Relaxed structures from a DFT study of the etch step (*N)SiF3 + HCl(g) → *NH + SiClF3(g) (HCl breaking the last Si-N back bond; once the site has reacted with 2 HF) on β-Si3N4(0001) with 6.0 OH and 6.0 NH per nm²

They can include metastable forms, forms that only their symmetry keeps from distorting, and reference structures, such as a clean host or a free molecule. Many lattices were held, and may come from another functional. Learned potentials proposed many of the starting structures, and made any amorphous part.

A slab (1 Cl, 3 F, 38 H, 60 N, 8 O and 45 Si atoms), relaxed in r2SCAN+rVV10 with the first 60 atoms held:
155
Lattice="13.1581 0 0 -6.5791 11.3953 0 0 0 25" pbc="T T F"
H 10.907 0.976 6
H 6.859 1.361 6
H 1.971 1.461 6
H 4.328 4.775 6
H 0.28 5.159 6
H 8.55 5.26 6
H -2.251 8.573 6
H 6.859 8.958 6
H 1.971 9.058 6
H 4.546 1.866 6.36
H -0.657 2.727 6.36
H 9.269 3.005 6.359
H -2.033 5.664 6.36
H 5.922 6.525 6.36
H 2.689 6.803 6.359
H 4.546 9.463 6.36
H -0.657 10.323 6.36
H -3.89 10.602 6.359
N 8.772 0 7.197
Si 10.487 0.212 7.197
Si 7.731 1.379 7.197
Si 1.52 2.207 7.197
N -0.203 2.392 7.197
N 4.609 2.426 7.197
N 8.752 2.779 7.197
N 2.193 3.798 7.197
Si 3.908 4.011 7.197
Si 1.152 5.177 7.197
Si 8.099 6.006 7.197
N -1.97 6.225 7.197
N 6.376 6.191 7.197
N 2.173 6.577 7.197
N -4.386 7.597 7.197
Si -2.672 7.809 7.197
Si 7.731 8.975 7.197
Si 1.52 9.804 7.197
N -0.203 9.989 7.197
N 4.609 10.023 7.197
N -4.406 10.375 7.197
N 4.386 0 8.649
N 10.985 1.02 8.649
N 1.97 1.372 8.649
N 6.783 1.406 8.649
Si 5.059 1.591 8.649
Si -1.152 2.42 8.649
Si 9.251 3.586 8.649
N -2.193 3.799 8.649
N 4.406 4.818 8.649
N 0.203 5.205 8.649
N 8.549 5.171 8.649
Si -1.52 5.389 8.649
Si 5.427 6.218 8.649
Si 2.672 7.384 8.649
N 4.386 7.597 8.649
N -2.173 8.617 8.649
N 1.97 8.969 8.649
N 6.782 9.003 8.649
Si 5.059 9.188 8.649
Si -1.152 10.017 8.649
Si -3.908 11.183 8.649
N 8.767 0.004 10.107
Si 10.486 0.196 10.09
Si 7.738 1.394 10.096
Si 1.503 2.21 10.096
N -0.222 2.404 10.099
N 4.626 2.418 10.093
N 8.763 2.795 10.1
Si 3.918 3.998 10.107
Si 1.165 5.191 10.108
Si 8.085 6.005 10.095
N -1.941 6.209 10.107
N 6.356 6.184 10.099
N 2.184 6.595 10.101
N -4.38 7.588 10.108
Si -2.66 7.793 10.099
Si 7.743 8.977 10.098
Si 1.502 9.813 10.093
N -0.22 9.994 10.098
N 4.62 10.011 10.098
N -4.388 10.374 10.098
N 2.197 3.8 10.173
N 10.964 1.009 11.531
N 2.003 1.34 11.467
N 6.792 1.432 11.544
Si 5.07 1.57 11.544
Si -1.186 2.405 11.547
N 8.526 5.177 11.544
Si 2.678 7.435 11.547
N -2.153 8.587 11.547
N 1.947 8.989 11.541
Si 9.241 3.608 11.563
N 4.394 4.81 11.569
N 0.246 5.198 11.583
Si -1.49 5.384 11.574
Si 5.416 6.222 11.562
N 4.396 7.613 11.649
N 6.811 9.009 11.55
Si 5.096 9.203 11.568
Si -1.152 9.991 11.568
Si -3.903 11.169 11.569
N -2.194 3.806 11.66
N -2.181 11.376 11.672
H 2.257 1.972 12.223
N 4.501 2.436 12.911
N 4.574 10.079 12.937
Si 10.444 0.224 12.996
Si 7.714 1.367 13.013
N -0.328 2.334 13.03
N 8.74 2.744 12.97
Si 8.13 6.036 13.002
N -2.005 6.244 12.978
N 6.426 6.237 12.957
N 2.193 6.577 12.95
Si -2.683 7.831 13.019
Si 7.73 8.973 13.031
Si 1.547 9.814 13.02
N -0.158 9.996 12.971
N -4.444 10.369 12.988
N 8.752 0.01 13.131
H 0.487 1.74 13.097
Si 3.956 4.046 13.059
Si 1.17 5.223 13.057
N -4.373 7.609 13.105
H 4.147 1.818 13.635
H 9.503 2.648 13.642
H -0.226 3.174 13.584
N 2.265 3.952 13.56
H -2.505 5.626 13.621
H 2.949 6.538 13.633
H 6.121 6.949 13.625
H -0.477 10.693 13.645
H 4.405 9.491 13.748
H -3.782 10.422 13.759
H 11.745 1.629 14.003
H 8.455 4.255 14.239
H 5.489 5.17 14.171
H -0.639 5.779 14.184
O 10.915 1.116 14.297
O 6.739 1.319 14.323
H 6.066 2.012 14.35
O 4.589 4.829 14.341
O 0.145 5.211 14.326
O 8.65 5.205 14.308
O -2.226 8.677 14.333
O 6.759 8.803 14.323
H -1.303 8.972 14.281
O 2.065 9.024 14.347
H 1.82 8.09 14.364
H 6.443 9.561 14.845
Si 2.118 3.476 15.199
H 11.559 0.263 15.525
F 3.253 2.401 15.485
F 0.777 2.719 15.526
F 2.286 4.621 16.255
Cl 5.659 10.902 16.391

A slab (1 Cl, 3 F, 38 H, 60 N, 8 O and 45 Si atoms), relaxed in r2SCAN+rVV10 with the first 60 atoms held:
155
Lattice="13.1581 0 0 -6.5791 11.3953 0 0 0 25" pbc="T T F"
H 10.907 0.976 6
H 6.859 1.361 6
H 1.971 1.461 6
H 4.328 4.775 6
H 0.28 5.159 6
H 8.55 5.26 6
H -2.251 8.573 6
H 6.859 8.958 6
H 1.971 9.058 6
H 4.546 1.866 6.36
H -0.657 2.727 6.36
H 9.269 3.005 6.359
H -2.033 5.664 6.36
H 5.922 6.525 6.36
H 2.689 6.803 6.359
H 4.546 9.463 6.36
H -0.657 10.323 6.36
H -3.89 10.602 6.359
N 8.772 0 7.197
Si 10.487 0.212 7.197
Si 7.731 1.379 7.197
Si 1.52 2.207 7.197
N -0.203 2.392 7.197
N 4.609 2.426 7.197
N 8.752 2.779 7.197
N 2.193 3.798 7.197
Si 3.908 4.011 7.197
Si 1.152 5.177 7.197
Si 8.099 6.006 7.197
N -1.97 6.225 7.197
N 6.376 6.191 7.197
N 2.173 6.577 7.197
N -4.386 7.597 7.197
Si -2.672 7.809 7.197
Si 7.731 8.975 7.197
Si 1.52 9.804 7.197
N -0.203 9.989 7.197
N 4.609 10.023 7.197
N -4.406 10.375 7.197
N 4.386 0 8.649
N 10.985 1.02 8.649
N 1.97 1.372 8.649
N 6.783 1.406 8.649
Si 5.059 1.591 8.649
Si -1.152 2.42 8.649
Si 9.251 3.586 8.649
N -2.193 3.799 8.649
N 4.406 4.818 8.649
N 0.203 5.205 8.649
N 8.549 5.171 8.649
Si -1.52 5.389 8.649
Si 5.427 6.218 8.649
Si 2.672 7.384 8.649
N 4.386 7.597 8.649
N -2.173 8.617 8.649
N 1.97 8.969 8.649
N 6.782 9.003 8.649
Si 5.059 9.188 8.649
Si -1.152 10.017 8.649
Si -3.908 11.183 8.649
N 8.768 0.014 10.115
Si 10.49 0.207 10.1
Si 7.729 1.401 10.103
Si 1.5 2.204 10.104
N -0.223 2.415 10.1
N 4.62 2.419 10.092
N 8.765 2.793 10.101
Si 3.915 3.995 10.106
Si 1.163 5.195 10.11
Si 8.086 5.998 10.098
N -1.952 6.206 10.101
N 6.357 6.184 10.097
N 2.187 6.595 10.1
N 8.779 7.578 10.114
Si -2.662 7.795 10.101
Si 7.745 8.966 10.089
Si 1.505 9.821 10.09
N -0.217 9.989 10.098
N 4.617 10.016 10.096
N -4.365 10.338 10.075
N 2.193 3.802 10.197
N 1.99 1.288 11.435
N 8.518 5.163 11.547
Si 2.678 7.444 11.537
N 1.955 9 11.54
N 6.803 8.982 11.532
Si -3.891 11.136 11.541
N 10.998 1.001 11.553
N 6.776 1.454 11.553
Si 5.045 1.573 11.554
Si -1.156 2.408 11.572
Si 9.245 3.598 11.566
N 4.403 4.816 11.565
N 0.232 5.236 11.581
Si -1.515 5.382 11.564
Si 5.418 6.238 11.553
N 4.392 7.622 11.647
N -2.152 8.581 11.552
Si 5.098 9.206 11.559
Si -1.152 9.988 11.57
N -2.174 11.372 11.647
N -2.191 3.798 11.659
H 1.959 1.741 12.338
N 4.428 2.43 12.923
N 2.202 6.583 12.932
N -4.418 10.305 12.917
Si 10.463 0.23 13.016
Si 7.71 1.367 13.014
N -0.17 2.495 12.971
N 8.747 2.737 12.974
Si 8.125 6.017 13.008
N -2.048 6.235 12.96
N 6.42 6.249 12.957
Si -2.698 7.839 13.03
Si 7.742 8.957 13.008
Si 1.545 9.826 13.015
N -0.157 9.991 12.977
N 4.589 10.067 12.962
N 8.764 0.017 13.11
Si 4.007 4.061 13.058
Si 1.09 5.324 13.07
N 8.771 7.588 13.128
H 0.324 1.689 13.35
H 3.915 1.825 13.584
H 9.511 2.647 13.645
H 1.856 3.107 13.613
H -2.546 5.614 13.602
H 6.146 7.003 13.593
H -0.562 3.035 13.735
N 2.265 4.051 13.736
H 2.908 6.608 13.664
H 4.186 9.44 13.658
H -0.484 10.685 13.652
H -4.111 10.728 13.795
H 5.495 5.287 14.086
H -0.73 5.906 14.103
H 8.43 4.231 14.246
O 6.732 1.297 14.316
H 5.981 1.908 14.32
O 4.622 4.884 14.305
O 8.623 5.181 14.316
O 0.08 5.389 14.326
O 6.77 8.883 14.319
H -1.295 8.957 14.287
O 2.105 9.053 14.342
O 10.84 1.073 14.366
O -2.199 8.619 14.359
H 6.133 9.607 14.37
H 1.765 8.165 14.499
H 11.766 1.185 14.602
Cl 2.126 1.266 14.867
Si 2.3 4.155 15.565
F 2.419 5.708 15.828
F 0.958 3.683 16.207
F 3.514 3.488 16.281

A slab (1 Cl, 3 F, 38 H, 60 N, 8 O and 45 Si atoms), relaxed in r2SCAN+rVV10 with the first 60 atoms held:
155
Lattice="13.1581 0 0 -6.5791 11.3953 0 0 0 25" pbc="T T F"
H 10.907 0.976 6
H 6.859 1.361 6
H 1.971 1.461 6
H 4.328 4.775 6
H 0.28 5.159 6
H 8.55 5.26 6
H -2.251 8.573 6
H 6.859 8.958 6
H 1.971 9.058 6
H 4.546 1.866 6.36
H -0.657 2.727 6.36
H 9.269 3.005 6.359
H -2.033 5.664 6.36
H 5.922 6.525 6.36
H 2.689 6.803 6.359
H 4.546 9.463 6.36
H -0.657 10.323 6.36
H -3.89 10.602 6.359
N 8.772 0 7.197
Si 10.487 0.212 7.197
Si 7.731 1.379 7.197
Si 1.52 2.207 7.197
N -0.203 2.392 7.197
N 4.609 2.426 7.197
N 8.752 2.779 7.197
N 2.193 3.798 7.197
Si 3.908 4.011 7.197
Si 1.152 5.177 7.197
Si 8.099 6.006 7.197
N -1.97 6.225 7.197
N 6.376 6.191 7.197
N 2.173 6.577 7.197
N -4.386 7.597 7.197
Si -2.672 7.809 7.197
Si 7.731 8.975 7.197
Si 1.52 9.804 7.197
N -0.203 9.989 7.197
N 4.609 10.023 7.197
N -4.406 10.375 7.197
N 4.386 0 8.649
N 10.985 1.02 8.649
N 1.97 1.372 8.649
N 6.783 1.406 8.649
Si 5.059 1.591 8.649
Si -1.152 2.42 8.649
Si 9.251 3.586 8.649
N -2.193 3.799 8.649
N 4.406 4.818 8.649
N 0.203 5.205 8.649
N 8.549 5.171 8.649
Si -1.52 5.389 8.649
Si 5.427 6.218 8.649
Si 2.672 7.384 8.649
N 4.386 7.597 8.649
N -2.173 8.617 8.649
N 1.97 8.969 8.649
N 6.782 9.003 8.649
Si 5.059 9.188 8.649
Si -1.152 10.017 8.649
Si -3.908 11.183 8.649
N 8.768 0.012 10.112
Si 10.488 0.206 10.098
Si 7.732 1.4 10.101
Si 1.498 2.205 10.101
N -0.225 2.413 10.1
N 4.618 2.418 10.089
N 8.766 2.794 10.101
Si 3.911 3.996 10.101
Si 1.16 5.199 10.116
Si 8.084 5.998 10.098
N -1.952 6.207 10.1
N 6.356 6.187 10.098
N 2.187 6.597 10.105
N 8.776 7.579 10.116
Si -2.663 7.795 10.098
Si 7.744 8.968 10.09
Si 1.506 9.819 10.092
N -0.217 9.988 10.098
N 4.616 10.016 10.097
N -4.362 10.338 10.075
N 2.189 3.801 10.193
N 1.988 1.28 11.429
N 6.779 1.449 11.547
Si 5.05 1.575 11.55
N 8.518 5.167 11.547
Si 2.679 7.441 11.549
N -2.158 8.586 11.549
N 1.956 8.999 11.543
N 6.804 9.008 11.537
Si -3.887 11.134 11.541
N 10.993 1.001 11.552
Si -1.163 2.407 11.567
Si 9.244 3.602 11.567
N 4.391 4.821 11.553
N 0.234 5.246 11.59
Si -1.509 5.386 11.566
Si 5.414 6.233 11.555
N 4.394 7.623 11.65
Si 5.094 9.208 11.561
Si -1.149 9.986 11.57
N -2.189 3.801 11.663
N -2.173 11.372 11.658
H 1.942 1.717 12.337
N 4.449 2.442 12.912
N -4.426 10.326 12.936
Si 10.457 0.233 13.016
Si 7.708 1.369 13.011
N -0.16 2.455 12.961
N 8.744 2.741 12.973
Si 3.964 4.06 13.037
Si 8.118 6.021 13.007
N -2.065 6.24 12.952
N 6.416 6.239 12.955
N 2.204 6.601 12.96
Si -2.707 7.84 13.021
Si 7.732 8.964 13.015
Si 1.544 9.826 13.017
N -0.158 9.986 12.977
N 4.587 10.07 12.969
N 8.759 0.018 13.104
Si 1.09 5.341 13.096
N 8.762 7.598 13.13
H 0.253 1.598 13.315
H 1.734 3.153 13.26
H 3.969 1.834 13.585
N 2.214 3.99 13.614
H -2.563 5.62 13.595
H 6.127 6.972 13.608
H 4.155 9.443 13.65
H 9.503 2.656 13.651
H -0.535 2.991 13.739
H 2.927 6.573 13.678
H -0.485 10.678 13.654
H -3.907 10.55 13.781
H 5.449 5.23 14.124
H -0.765 5.89 14.072
O 6.731 1.3 14.314
H 6.004 1.938 14.334
H 8.428 4.243 14.257
O 4.551 4.881 14.297
O 8.626 5.192 14.316
O 0.037 5.374 14.312
O -2.229 8.649 14.345
H -1.308 8.944 14.304
O 6.756 8.888 14.322
O 2.111 9.066 14.346
H 6.074 9.575 14.323
O 10.821 1.085 14.364
H 1.817 8.157 14.479
H 11.729 1.152 14.67
Cl 2.174 1.412 14.93
Si 2.19 3.737 15.505
F 2.271 5.329 15.753
F 0.768 3.453 16.134
F 3.47 3.348 16.347

A slab (1 Cl, 3 F, 38 H, 60 N, 8 O and 45 Si atoms), relaxed in r2SCAN+rVV10 with the first 60 atoms held:
155
Lattice="13.1581 0 0 -6.5791 11.3953 0 0 0 25" pbc="T T F"
H 10.907 0.976 6
H 6.859 1.361 6
H 1.971 1.461 6
H 4.328 4.775 6
H 0.28 5.159 6
H 8.55 5.26 6
H -2.251 8.573 6
H 6.859 8.958 6
H 1.971 9.058 6
H 4.546 1.866 6.36
H -0.657 2.727 6.36
H 9.269 3.005 6.359
H -2.033 5.664 6.36
H 5.922 6.525 6.36
H 2.689 6.803 6.359
H 4.546 9.463 6.36
H -0.657 10.323 6.36
H -3.89 10.602 6.359
N 8.772 0 7.197
Si 10.487 0.212 7.197
Si 7.731 1.379 7.197
Si 1.52 2.207 7.197
N -0.203 2.392 7.197
N 4.609 2.426 7.197
N 8.752 2.779 7.197
N 2.193 3.798 7.197
Si 3.908 4.011 7.197
Si 1.152 5.177 7.197
Si 8.099 6.006 7.197
N -1.97 6.225 7.197
N 6.376 6.191 7.197
N 2.173 6.577 7.197
N -4.386 7.597 7.197
Si -2.672 7.809 7.197
Si 7.731 8.975 7.197
Si 1.52 9.804 7.197
N -0.203 9.989 7.197
N 4.609 10.023 7.197
N -4.406 10.375 7.197
N 4.386 0 8.649
N 10.985 1.02 8.649
N 1.97 1.372 8.649
N 6.783 1.406 8.649
Si 5.059 1.591 8.649
Si -1.152 2.42 8.649
Si 9.251 3.586 8.649
N -2.193 3.799 8.649
N 4.406 4.818 8.649
N 0.203 5.205 8.649
N 8.549 5.171 8.649
Si -1.52 5.389 8.649
Si 5.427 6.218 8.649
Si 2.672 7.384 8.649
N 4.386 7.597 8.649
N -2.173 8.617 8.649
N 1.97 8.969 8.649
N 6.782 9.003 8.649
Si 5.059 9.188 8.649
Si -1.152 10.017 8.649
Si -3.908 11.183 8.649
N 8.771 0.003 10.111
Si 10.492 0.198 10.097
Si 7.742 1.393 10.096
Si 1.501 2.215 10.09
N -0.224 2.401 10.105
N 4.627 2.415 10.099
N 8.766 2.795 10.101
N 2.197 3.802 10.144
Si 3.917 3.997 10.104
Si 1.162 5.19 10.104
Si 8.086 6.005 10.097
N -1.957 6.206 10.103
N 6.359 6.192 10.097
N 2.187 6.591 10.1
N -4.383 7.591 10.117
Si -2.664 7.793 10.099
Si 7.741 8.981 10.097
Si 1.505 9.811 10.094
N -0.22 9.991 10.098
N 4.616 10.007 10.098
N -4.387 10.374 10.096
N 10.986 0.992 11.547
N 2.016 1.345 11.458
N 6.799 1.43 11.547
N 8.526 5.176 11.549
N 1.946 8.98 11.542
N 6.804 9.021 11.548
Si 5.08 1.572 11.551
Si -1.174 2.4 11.572
Si 9.245 3.605 11.567
N 4.42 4.797 11.562
N 0.228 5.221 11.565
Si -1.498 5.385 11.568
Si 5.42 6.215 11.56
Si 2.671 7.419 11.552
N -2.159 8.586 11.55
Si 5.085 9.194 11.565
Si -1.154 9.988 11.567
Si -3.894 11.175 11.557
N -2.19 3.801 11.668
N 4.391 7.604 11.654
N -2.175 11.378 11.673
H 2.287 2.007 12.182
Si 10.455 0.225 13.023
Si 7.727 1.358 13.013
N -0.298 2.33 13.049
N 4.542 2.427 12.954
N 8.748 2.738 12.973
Si 3.951 4.038 13.046
Si 1.158 5.194 13.035
Si 8.126 6.029 13.01
N -2.013 6.243 12.975
N 6.423 6.237 12.96
N 2.183 6.561 12.96
Si -2.686 7.828 13.023
Si 7.736 8.976 13.02
Si 1.54 9.81 13.014
N -0.163 9.992 12.975
N 4.566 10.05 12.965
N -4.426 10.361 12.968
H 0.522 1.741 13.08
N -4.382 7.61 13.137
N 2.178 11.392 13.127
N 2.259 3.907 13.289
H 4.127 1.791 13.629
H 9.522 2.622 13.633
H -0.212 3.162 13.622
H -2.503 5.622 13.623
H 2.952 6.473 13.625
H 6.123 6.961 13.617
H 4.138 9.424 13.648
H -0.474 10.702 13.639
H -3.751 10.387 13.728
H 1.96 3.196 13.943
H 11.722 1.565 14.139
H 8.466 4.239 14.229
H 5.428 5.191 14.185
H -0.618 5.712 14.201
O 10.87 1.097 14.33
O 6.741 1.324 14.319
H 6.037 1.989 14.251
O 4.525 4.853 14.337
O 0.154 5.127 14.321
O 8.642 5.193 14.314
H 1.869 8.05 14.276
O -2.222 8.677 14.335
O 6.757 8.9 14.326
H -1.299 8.972 14.268
O 2.073 8.997 14.326
H 6.072 9.586 14.318
F 1.311 2.661 15.913
F 2.318 4.898 16.631
Cl 4.067 2.528 16.852
Si 2.256 3.373 16.956
F 1.637 3.181 18.378

A slab (1 Cl, 3 F, 38 H, 60 N, 8 O and 45 Si atoms), relaxed in r2SCAN+rVV10 with the first 60 atoms held:
155
Lattice="13.1581 0 0 -6.5791 11.3953 0 0 0 25" pbc="T T F"
H 10.907 0.976 6
H 6.859 1.361 6
H 1.971 1.461 6
H 4.328 4.775 6
H 0.28 5.159 6
H 8.55 5.26 6
H -2.251 8.573 6
H 6.859 8.958 6
H 1.971 9.058 6
H 4.546 1.866 6.36
H -0.657 2.727 6.36
H 9.269 3.005 6.359
H -2.033 5.664 6.36
H 5.922 6.525 6.36
H 2.689 6.803 6.359
H 4.546 9.463 6.36
H -0.657 10.323 6.36
H -3.89 10.602 6.359
N 8.772 0 7.197
Si 10.487 0.212 7.197
Si 7.731 1.379 7.197
Si 1.52 2.207 7.197
N -0.203 2.392 7.197
N 4.609 2.426 7.197
N 8.752 2.779 7.197
N 2.193 3.798 7.197
Si 3.908 4.011 7.197
Si 1.152 5.177 7.197
Si 8.099 6.006 7.197
N -1.97 6.225 7.197
N 6.376 6.191 7.197
N 2.173 6.577 7.197
N -4.386 7.597 7.197
Si -2.672 7.809 7.197
Si 7.731 8.975 7.197
Si 1.52 9.804 7.197
N -0.203 9.989 7.197
N 4.609 10.023 7.197
N -4.406 10.375 7.197
N 4.386 0 8.649
N 10.985 1.02 8.649
N 1.97 1.372 8.649
N 6.783 1.406 8.649
Si 5.059 1.591 8.649
Si -1.152 2.42 8.649
Si 9.251 3.586 8.649
N -2.193 3.799 8.649
N 4.406 4.818 8.649
N 0.203 5.205 8.649
N 8.549 5.171 8.649
Si -1.52 5.389 8.649
Si 5.427 6.218 8.649
Si 2.672 7.384 8.649
N 4.386 7.597 8.649
N -2.173 8.617 8.649
N 1.97 8.969 8.649
N 6.782 9.003 8.649
Si 5.059 9.188 8.649
Si -1.152 10.017 8.649
Si -3.908 11.183 8.649
N 8.767 0.007 10.111
Si 10.487 0.202 10.095
Si 7.737 1.397 10.095
Si 1.502 2.213 10.094
N -0.223 2.405 10.097
N 4.626 2.419 10.09
N 8.766 2.794 10.1
Si 3.915 3.997 10.109
Si 1.159 5.191 10.116
Si 8.084 6.002 10.097
N -1.945 6.204 10.108
N 6.355 6.184 10.101
N 2.183 6.594 10.097
N 8.776 7.585 10.116
Si -2.66 7.789 10.1
Si 7.745 8.977 10.094
Si 1.504 9.814 10.092
N -0.219 9.988 10.099
N 4.617 10.014 10.096
N -4.377 10.362 10.09
N 2.196 3.803 10.169
N 2.002 1.327 11.445
N 10.978 1.002 11.549
N 6.786 1.439 11.542
Si 5.061 1.57 11.541
N 8.521 5.172 11.548
Si 2.671 7.425 11.544
N 1.954 8.992 11.542
N 6.805 9.013 11.543
Si -1.156 2.404 11.565
Si 9.252 3.607 11.561
N 4.404 4.8 11.58
N 0.244 5.203 11.591
Si -1.486 5.379 11.578
Si 5.409 6.223 11.557
N 4.391 7.614 11.643
N -2.161 8.583 11.55
Si 5.091 9.198 11.558
Si -1.158 9.985 11.565
Si -3.901 11.169 11.555
N -2.186 3.798 11.667
N -2.178 11.373 11.661
H 2.021 1.901 12.28
N 4.488 2.414 12.926
N 2.195 6.56 12.925
Si 10.452 0.222 12.997
Si 7.714 1.367 13.002
N -0.175 2.381 12.967
N 8.747 2.74 12.965
Si 8.127 6.03 13.007
N -2.029 6.243 12.966
N 6.418 6.246 12.961
Si -2.693 7.83 13.024
Si 7.735 8.975 13.018
Si 1.533 9.813 13.011
N -0.167 9.988 12.975
N 4.568 10.053 12.963
N -4.441 10.359 12.958
N 8.752 0.007 13.119
Si 3.951 4.032 13.068
Si 1.152 5.222 13.088
N -4.388 7.607 13.136
H 0.215 1.465 13.166
H 4.03 1.758 13.552
H 9.523 2.648 13.621
N 2.275 3.968 13.581
H -2.484 5.62 13.635
H 6.134 6.991 13.604
H 4.131 9.42 13.635
H -0.484 10.691 13.643
H 2.862 6.638 13.69
H -0.71 2.655 13.784
H -3.855 10.5 13.776
H 5.572 5.188 14.001
H 8.435 4.236 14.219
H -0.62 5.909 14.162
O 10.922 1.102 14.312
O 6.741 1.326 14.314
H 6.016 1.97 14.273
O 4.735 4.753 14.32
O 8.621 5.186 14.313
O -2.225 8.664 14.34
O 6.755 8.892 14.322
H -1.303 8.959 14.28
H 6.059 9.566 14.309
O 0.157 5.352 14.36
O 2.095 9.084 14.356
H 1.87 8.163 14.528
F 2.235 1.468 14.587
Si 1.962 3.001 14.943
H 10.492 0.837 15.133
H 4.099 5.762 15.42
F 0.553 3.021 15.625
F 3.013 3.299 16.08
Cl 3.578 6.788 16.093

A slab (1 Cl, 3 F, 38 H, 60 N, 8 O and 45 Si atoms), relaxed in r2SCAN+rVV10 with the first 60 atoms held:
155
Lattice="13.1581 0 0 -6.5791 11.3953 0 0 0 25" pbc="T T F"
H 10.907 0.976 6
H 6.859 1.361 6
H 1.971 1.461 6
H 4.328 4.775 6
H 0.28 5.159 6
H 8.55 5.26 6
H -2.251 8.573 6
H 6.859 8.958 6
H 1.971 9.058 6
H 4.546 1.866 6.36
H -0.657 2.727 6.36
H 9.269 3.005 6.359
H -2.033 5.664 6.36
H 5.922 6.525 6.36
H 2.689 6.803 6.359
H 4.546 9.463 6.36
H -0.657 10.323 6.36
H -3.89 10.602 6.359
N 8.772 0 7.197
Si 10.487 0.212 7.197
Si 7.731 1.379 7.197
Si 1.52 2.207 7.197
N -0.203 2.392 7.197
N 4.609 2.426 7.197
N 8.752 2.779 7.197
N 2.193 3.798 7.197
Si 3.908 4.011 7.197
Si 1.152 5.177 7.197
Si 8.099 6.006 7.197
N -1.97 6.225 7.197
N 6.376 6.191 7.197
N 2.173 6.577 7.197
N -4.386 7.597 7.197
Si -2.672 7.809 7.197
Si 7.731 8.975 7.197
Si 1.52 9.804 7.197
N -0.203 9.989 7.197
N 4.609 10.023 7.197
N -4.406 10.375 7.197
N 4.386 0 8.649
N 10.985 1.02 8.649
N 1.97 1.372 8.649
N 6.783 1.406 8.649
Si 5.059 1.591 8.649
Si -1.152 2.42 8.649
Si 9.251 3.586 8.649
N -2.193 3.799 8.649
N 4.406 4.818 8.649
N 0.203 5.205 8.649
N 8.549 5.171 8.649
Si -1.52 5.389 8.649
Si 5.427 6.218 8.649
Si 2.672 7.384 8.649
N 4.386 7.597 8.649
N -2.173 8.617 8.649
N 1.97 8.969 8.649
N 6.782 9.003 8.649
Si 5.059 9.188 8.649
Si -1.152 10.017 8.649
Si -3.908 11.183 8.649
N 8.768 0.005 10.112
Si 10.488 0.197 10.094
Si 7.737 1.394 10.095
Si 1.504 2.209 10.093
N -0.221 2.4 10.098
N 4.627 2.422 10.097
N 8.765 2.791 10.097
Si 3.912 4 10.112
Si 1.159 5.188 10.105
Si 8.089 6.005 10.096
N -1.948 6.207 10.104
N 6.358 6.178 10.099
N 2.177 6.592 10.093
N -4.38 7.591 10.113
Si -2.661 7.795 10.101
Si 7.745 8.979 10.096
Si 1.504 9.812 10.095
N -0.219 9.993 10.102
N 4.618 10.01 10.098
N -4.374 10.365 10.091
N 2.192 3.801 10.166
N 2.011 1.328 11.446
N 10.977 0.999 11.548
N 6.789 1.436 11.544
N 8.568 5.187 11.534
Si 2.673 7.418 11.541
N 1.953 8.985 11.544
N 6.806 9.007 11.543
Si 5.065 1.586 11.555
Si -1.157 2.398 11.562
Si 9.25 3.607 11.555
N 4.379 4.81 11.58
N 0.226 5.194 11.57
Si -1.504 5.372 11.563
Si 5.42 6.215 11.566
N 4.388 7.605 11.641
N -2.148 8.583 11.553
Si 5.094 9.184 11.56
Si -1.151 9.991 11.574
Si -3.896 11.164 11.561
N -2.186 3.788 11.666
N -2.172 11.384 11.684
H 2.08 1.921 12.265
N 6.452 6.206 12.906
N 2.18 6.539 12.912
N -4.434 10.331 12.945
Si 10.454 0.214 12.993
Si 7.724 1.362 12.998
N -0.187 2.357 12.978
N 4.518 2.456 12.953
N 8.748 2.737 12.957
Si 1.143 5.199 13.036
Si 8.126 6.02 13
N -2.011 6.231 12.978
Si -2.685 7.83 13.027
Si 7.729 8.946 13.025
Si 1.546 9.8 13.019
N -0.157 9.98 12.989
N 4.577 10.051 12.958
N 8.757 0 13.115
H 0.24 1.442 13.107
Si 3.941 4.072 13.074
N -4.37 7.594 13.137
N 2.231 3.93 13.527
H 4.095 1.794 13.598
H 9.515 2.67 13.624
H -2.544 5.613 13.597
H 4.167 9.419 13.645
H -0.464 10.698 13.648
H 2.851 6.609 13.672
H -0.773 2.518 13.792
H 5.985 6.402 13.784
H -3.865 10.484 13.771
H -0.703 5.884 14.013
H -1.282 8.974 14.246
O 10.916 1.088 14.32
O 6.754 1.324 14.316
H 6.054 1.994 14.277
H 8.4 4.253 14.253
O 4.598 4.919 14.318
O 8.646 5.19 14.31
O 0.107 5.372 14.306
O -2.192 8.649 14.344
O 6.781 8.928 14.349
H 6.109 9.622 14.32
O 2.146 9.08 14.353
F 2.112 1.394 14.52
H 1.818 8.238 14.695
Si 1.915 2.935 14.856
H 10.447 0.835 15.123
H 4.14 4.82 15.161
H 0.891 5.968 15.505
F 0.567 3.064 15.642
F 3.06 3.178 15.936
Cl 1.806 6.493 16.356
